Relaxed surfaces of ZrMnP (Pnma)

Miller indices refer to the conventional cell with roughly a = 6.4 Å, b = 3.6 Å, c = 7.6 Å. A slab's termination, or an adsorbate's site, needn't be the most stable one. Unless it was free, the lattice is the bulk crystal's, which may come from another functional.

A (001) slab (4 Mn, 4 P and 4 Zr atoms, net moment 12 μB), relaxed in RPBE:
12
Lattice="3.6549 0 0 0 6.4782 0 0 0 21.6745" pbc="T T F"
Mn 2.741 2.42 7.416
P 2.741 4.821 8.093
Zr 0.914 0.22 8.381
Zr 0.914 3.469 9.48
P 2.741 1.505 9.912
Mn 2.741 5.624 10.419
Mn 0.914 0.855 11.256
P 0.914 4.973 11.763
Zr 2.741 3.01 12.194
Zr 2.741 6.258 13.294
P 0.914 1.657 13.581
Mn 0.914 4.058 14.258

A (001) slab with H added as an adsorbate (1 H, 8 Mn, 8 P and 8 Zr atoms, net moment 23 μB), relaxed in RPBE with the first 12 atoms held:
25
Lattice="-7.3098 0 0 -3.6549 -6.4782 0 0 0 21.6745" pbc="T T F"
Mn -8.224 -4.058 6.166
Mn -4.569 -4.058 6.166
P -8.224 -1.657 6.843
P -4.569 -1.657 6.843
Zr -10.051 -6.258 7.131
Zr -6.396 -6.258 7.131
Zr -6.396 -3.01 8.23
Zr -2.741 -3.01 8.23
P -8.224 -4.973 8.662
P -4.569 -4.973 8.662
Mn -4.569 -0.855 9.169
Mn -0.914 -0.855 9.169
Mn -10.048 -5.62 10.007
Mn -6.399 -5.62 10.007
P -6.386 -1.498 10.513
P -2.751 -1.498 10.513
Zr -4.569 -3.481 10.892
Zr -8.224 -3.449 10.964
Zr -0.914 -0.213 12.038
Zr -4.569 -0.212 12.068
P -6.385 -4.798 12.338
P -2.752 -4.798 12.338
Mn -6.325 -2.396 12.95
Mn -2.812 -2.396 12.95
H -4.569 -1.749 13.526
